Relaxed structures: amorphous C54B20N16H10 at 2.519 g/cm³

A learned potential made each cell by melting and quenching, and DFT then relaxed it at 0 K.

A cell of the glass, at a fixed density (B22C59H11N17), relaxed in r2SCAN+rVV10:
109
Lattice="9.2373 0 0 0 9.2373 0 0 0 9.2373" pbc="T T T"
H 2.996 6.25 0.002
C 6.551 5.332 0.149
C 6.276 0.778 0.25
B 1.648 0.755 0.311
C 5.487 4.476 0.396
N 2.992 0.135 0.509
B 8.011 7.526 0.503
C 9.201 4.889 0.555
C 8.727 3.569 0.811
C 6.924 6.473 0.933
C 3.39 3.759 1.006
C 0.131 7.994 1.161
B 7.193 0.076 1.335
C 0.508 0.195 1.347
N 8.452 0.976 1.316
C 0.801 5.634 1.341
C 4.413 4.664 1.355
C 1.042 7.027 1.446
B 3.729 0.899 1.499
C 5.285 1.191 1.578
B 8.259 2.424 1.838
C 2.33 3.681 1.998
C 6.371 6.95 2.099
C 4.227 5.737 2.297
B 1.766 5.048 2.449
C 2.191 7.287 2.36
C 6.783 8.308 2.436
N 2.944 6.106 2.467
C 2.648 1.289 2.628
B 5.877 2.24 2.641
C 1.366 0.318 2.683
C 1.988 2.607 2.69
N 7.226 2.561 2.799
B 5.447 9.176 2.753
C 5.44 6.31 3.059
C 2.072 8.341 3.174
H 4.11 3.074 3.33
H 5.988 5.393 3.34
H 7.384 8.332 3.335
C 4.377 8.377 3.701
C 0.662 0.999 3.81
C 1.01 2.459 3.821
N 4.968 2.75 3.783
N 1.085 5.337 3.785
H 1.007 6.341 3.858
C 3.011 1.065 4.111
N 5.33 0.306 4.191
N 9.184 3.272 4.203
C 3.045 8.785 4.216
B 7.759 2.777 4.31
B 9.212 4.659 4.306
C 5.004 7.132 4.31
H 0.28 7.765 4.483
B 8.691 0.502 4.564
B 4.451 1.489 4.63
B 5.41 3.938 4.661
H 3.41 4.428 4.717
C 1.75 1.535 4.784
C 6.955 4.049 4.839
H 2.441 6.494 4.837
N 8.743 8.31 4.844
C 7.852 5.127 4.935
N 7.72 1.412 5.065
N 4.319 4.725 5.066
B 5.507 8.423 5.28
B 4.344 6.18 5.515
C 7.724 7.684 5.478
C 7.463 6.307 5.641
C 2.859 6.807 5.799
C 2.953 8.365 5.752
N 6.817 8.566 5.993
B 6.929 0.823 6.091
C 4.381 1.321 6.248
H 2.057 4.109 6.22
C 1.703 1.338 6.293
C 4.31 8.954 6.334
C 1.849 9.099 6.432
H 5.606 3.576 6.685
C 1.891 6.204 6.749
C 1.517 4.842 6.804
C 3.094 1.787 6.918
B 6.575 5.897 6.851
N 5.193 6.191 6.924
C 5.733 1.506 7.076
N 1.012 8.452 7.213
C 8.891 3.256 7.33
C 0.33 4.462 7.422
C 1.006 7.069 7.388
B 0.497 1.896 7.452
C 5.96 2.985 7.535
C 7.385 3.554 7.84
H 7.129 7.668 7.761
C 4.734 8.693 7.795
B 8.93 8.921 7.755
N 8.59 0.972 7.879
B 4.622 7.001 7.911
C 9.063 6.7 7.979
C 7.301 5.062 8.106
C 5.589 0.492 8.205
C 2.882 2.237 8.193
C 8.107 7.759 8.228
C 8.791 5.352 8.322
N 1.569 1.868 8.67
C 5.084 3.448 8.698
N 3.572 6.987 8.86
B 3.618 8.399 8.946
C 3.763 3.05 9.019
C 8.013 2.967 9.028
B 7.798 1.442 9.089

A cell of the glass, at a fixed density (B22C59H11N17), relaxed in r2SCAN+rVV10:
109
Lattice="9.2373 0 0 0 9.2373 0 0 0 9.2373" pbc="T T T"
B 4.276 7.986 0.086
H 3.675 5.959 0.648
C 9.165 6.534 0.62
C 6.998 1.679 0.675
N 5.01 3.005 0.66
C 8.524 3.559 0.728
H 3.192 3.985 0.697
C 4.649 5.445 0.68
C 8.291 8.853 0.803
C 7.924 5.953 0.977
C 5.811 0.975 1.23
C 9.006 1.053 1.227
C 4.205 4.091 1.161
C 1.473 8.426 1.241
N 2.299 1.747 1.254
C 0.114 7.844 1.283
C 4.78 1.803 1.364
C 7.835 4.637 1.352
C 6.875 6.831 1.355
C 7.035 8.183 1.377
C 8.09 2.276 1.506
C 4.699 7.706 1.503
C 5.448 6.4 1.647
C 5.795 8.859 1.738
B 1.214 0.862 1.796
C 3.507 1.557 2.129
H 1.114 3.878 2.237
H 2.269 6.274 2.331
H 9.035 7.689 2.323
C 3.922 3.894 2.623
C 1.931 8.931 2.559
B 7.192 4.218 2.687
C 4.603 8.422 2.765
C 3.395 0.181 2.906
C 7.805 2.723 2.878
C 3.437 2.688 3.1
N 1.664 6.445 3.125
N 0.795 4.074 3.177
B 5.275 5.956 3.182
C 4.139 4.91 3.509
B 1.331 7.8 3.452
N 6.496 5.038 3.593
H 5.988 1.788 3.682
B 8.942 3.319 3.684
B 0.978 5.362 3.718
C 7.072 1.842 3.803
C 4.919 7.403 3.914
B 7.545 0.487 4.291
H 6.963 7.237 4.343
C 3.009 0.27 4.369
C 2.855 2.581 4.373
H 6.333 4.6 4.5
C 0.243 7.961 4.475
C 3.585 4.797 4.79
C 3.764 7.224 4.828
C 6.108 7.706 4.834
N 8.745 9.075 4.836
C 2.376 1.365 4.91
N 0.233 5.594 4.95
H 4.788 1.297 4.992
N 8.517 3.34 5.093
C 3.024 8.332 5.129
B 7.38 2.476 5.233
C 2.85 3.674 5.239
N 6.519 9.078 5.155
C 9.109 6.856 5.267
C 3.434 6.003 5.488
B 8.868 4.554 5.736
B 5.49 0.813 5.828
B 7.851 8.614 6.008
N 5.881 7.111 6.128
C 1.647 1.304 6.153
N 8.208 7.147 6.224
C 2.219 8.277 6.27
C 6.45 2.024 6.455
C 2.108 3.617 6.481
H 5.195 3.785 6.601
C 2.647 5.944 6.647
C 1.438 0.052 6.751
H 8.572 4.858 6.81
B 7.013 6.442 6.762
N 4.807 0.067 6.939
C 1.453 2.442 6.901
C 2.193 7.145 7.094
B 5.153 7.908 7.09
C 2.036 4.798 7.246
N 7.728 0.079 7.326
C 5.79 3.174 7.288
C 7.227 1.285 7.398
C 6.588 5.431 7.828
B 3.906 0.624 7.879
C 6.862 4.059 7.89
B 0.706 8.659 7.937
N 3.572 2.032 8.198
N 1.053 2.286 8.339
C 1.099 4.896 8.322
N 4.927 7.245 8.316
C 1.502 7.305 8.287
B 4.777 2.729 8.436
C 7.92 3.36 8.48
B 5.321 5.88 8.548
C 8.609 9.04 8.458
C 7.629 1.904 8.611
B 0.329 3.632 8.777
B 9.168 1.274 8.89
C 0.862 6.158 8.895
N 3.408 9.034 8.936
B 2.398 2.04 9.111
B 2.177 8.403 9.227

A cell of the glass, at a fixed density (B21C57H10N17), relaxed in r2SCAN+rVV10:
105
Lattice="9.1441 0 0 0 9.1441 0 0 0 9.1441" pbc="T T T"
C 4.186 1.413 0.016
C 7.745 6.457 0.013
B 2.922 3.503 0.274
C 3.4 0.26 0.45
C 5.436 6.103 0.419
C 6.56 7.075 0.412
B 0.076 8.465 0.434
C 7.639 0.136 0.461
C 5.461 3.41 0.634
C 4.212 2.666 0.745
C 1.568 2.981 0.661
C 7.937 5.097 0.666
C 1.003 1.708 0.784
C 6.494 8.413 0.755
C 0.333 5.336 1.033
C 5.68 4.657 1.349
C 0.724 3.917 1.435
C 4.359 6.309 1.413
C 3.989 8.622 1.377
C 7.804 1.152 1.496
C 5.424 8.935 1.559
C 9.086 1.785 1.763
H 3.935 2.461 1.778
N 0.431 8.183 1.839
C 7.074 4.905 1.908
C 3.57 7.326 1.887
C 4.502 5.128 2.08
C 8.999 3.222 2.236
B 0.311 6.755 2.171
C 5.721 0.818 2.398
N 6.917 1.437 2.396
H 6.954 5.898 2.361
B 0.428 0.207 2.663
C 7.937 4.052 2.958
C 3.593 4.703 2.996
C 2.743 6.995 2.975
C 2.694 5.67 3.422
B 4.76 1.328 3.477
N 9.011 6.592 3.504
H 2.178 7.76 3.484
B 3.59 3.312 3.601
N 4.861 2.742 3.758
B 8.362 5.392 3.858
N 2.357 2.675 3.997
H 6.284 6.734 4.037
C 0.656 0.668 4.116
N 7.287 3.379 4.092
H 5.341 8.172 4.081
N 6.249 7.735 4.169
H 3.762 8.605 4.327
C 3.823 0.545 4.435
B 5.897 3.516 4.39
C 1.57 3.653 4.438
C 1.91 5.071 4.453
C 7.343 8.413 4.489
B 2.232 1.204 4.629
B 8.718 7.58 4.62
C 7.344 0.646 4.864
C 8.735 1.174 4.866
N 7.803 5.423 5.171
B 8.052 3.892 5.258
C 0.553 3.491 5.416
N 5.525 4.486 5.465
C 6.266 1.282 5.604
C 4.695 0.976 5.739
C 1.616 5.563 5.682
C 9.134 2.192 5.923
B 6.594 5.384 5.913
N 0.284 7.608 5.907
B 1.621 7.041 6.044
B 3.54 2.043 6.241
B 4.365 4.506 6.324
C 2.198 1.211 6.373
C 0.908 4.583 6.411
N 2.727 7.717 6.496
C 7.97 2.928 6.586
N 3.531 3.4 6.568
C 6.75 2.115 6.674
C 0.873 1.449 6.808
B 3.929 7.043 6.845
C 4.497 0.199 7.05
H 2.68 3.694 7.041
B 8.711 7.657 7.128
N 5.01 7.984 7.105
B 2.871 9.108 7.138
N 4.086 5.652 7.194
N 6.484 6.097 7.18
B 6.37 7.596 7.173
N 7.487 8.456 7.206
C 0.391 4.653 7.667
N 0.236 0.887 7.837
C 6.039 2.154 7.846
C 8.427 3.743 7.784
B 5.282 5.855 7.991
B 7.957 0.369 8.064
C 4.955 1.236 8.066
H 1.822 5.977 8.621
C 8.979 7.002 8.567
C 0.762 5.748 8.733
C 2.337 8.958 8.697
C 7.618 3.916 8.842
C 6.402 3.126 8.86
H 2.217 7.885 8.878
C 1.01 0.476 9.015
H 3.097 4.585 8.991

A cell of the glass, at a fixed density (B21C57H10N17), relaxed in r2SCAN+rVV10:
105
Lattice="9.1441 0 0 0 9.1441 0 0 0 9.1441" pbc="T T T"
B 1.788 8.847 0.178
C 8.277 6.713 0.531
N 4.47 0.553 0.63
C 8.51 2.945 0.697
C 7.844 8.041 0.785
C 8.115 1.631 0.911
B 5.377 3.539 1.142
C 4.932 7.148 1.073
C 1.638 2.54 1.266
B 0.812 4.92 1.397
C 4.75 8.566 1.354
N 1.779 9.112 1.515
B 3.838 1.533 1.626
B 2.694 3.629 1.636
C 8.888 6.024 1.577
N 4.006 3.082 1.676
C 0.285 3.454 1.679
C 2.237 1.304 1.896
N 2.231 4.923 1.97
C 8.345 0.917 2.113
N 5.569 4.856 2.087
C 8.048 8.655 2.079
N 6.128 2.686 2.273
B 5.13 6.229 2.318
H 1.728 8.461 2.274
H 6.555 4.897 2.36
H 7.034 3.07 2.517
C 4.884 8.861 2.675
B 4.948 3.675 2.814
C 8.379 6.388 2.824
N 4.471 1.029 3.007
C 9.006 3.19 3.082
C 7.887 7.659 3.094
B 2.439 5.515 3.233
H 1.097 7.354 3.192
C 2.21 1.38 3.337
C 8.775 1.74 3.281
H 2.849 7.607 3.267
B 5.542 1.97 3.526
C 2.02 6.962 3.597
N 5.099 6.62 3.698
B 5.303 8.035 3.789
C 3.369 1.013 3.94
C 8.427 5.536 3.969
B 0.987 1.551 4.077
C 8.961 4.202 4.093
C 4.661 3.277 4.231
B 7.942 1.035 4.366
C 2.847 4.833 4.569
B 7.517 7.794 4.636
C 6.618 1.653 4.687
C 3.431 3.632 4.936
N 8.437 8.939 4.938
C 5.753 3.79 5.02
N 7.857 6.148 5.05
B 5.215 6.243 5.082
C 2.012 6.993 5.066
C 5.987 8.418 5.078
N 3.512 0.879 5.239
C 6.81 3.034 5.241
B 0.605 9.1 5.396
N 1.02 1.347 5.48
C 9.138 3.916 5.549
C 2.544 5.777 5.605
C 6.044 0.65 5.684
H 0.598 3.056 5.754
C 5.715 5.01 5.783
C 1.548 7.998 5.816
B 4.661 1.255 6.025
H 0.458 4.795 5.996
B 2.362 1.482 6.066
C 7.226 5.28 6.134
C 5.412 7.437 6.062
C 7.761 3.739 6.165
C 3.141 3.013 6.26
H 4.473 7.833 6.476
C 6.756 0.607 6.923
N 4.388 2.359 6.872
C 2.49 5.428 6.935
N 5.088 4.741 7.023
C 6.458 7.317 7.138
C 2.535 4.006 7.171
B 2.013 8.38 7.181
N 2.335 0.65 7.302
C 7.277 6.162 7.363
C 7.766 2.98 7.475
B 5.084 3.409 7.589
C 6.869 8.539 7.626
C 7.332 1.661 7.686
B 1.922 6.209 8.181
H 4.437 7.245 8.21
C 1.906 3.648 8.32
B 5.203 5.183 8.398
C 8.17 6.021 8.412
N 1.866 7.648 8.422
C 1.954 1.059 8.517
C 9 4.842 8.5
C 8.372 3.551 8.594
H 4.267 0.508 8.785
C 1.212 4.912 8.787
C 7.608 1.042 8.939
N 5.48 3.832 8.913
C 7.468 8.821 8.871
C 1.783 2.372 8.952
C 4.818 6.578 8.976
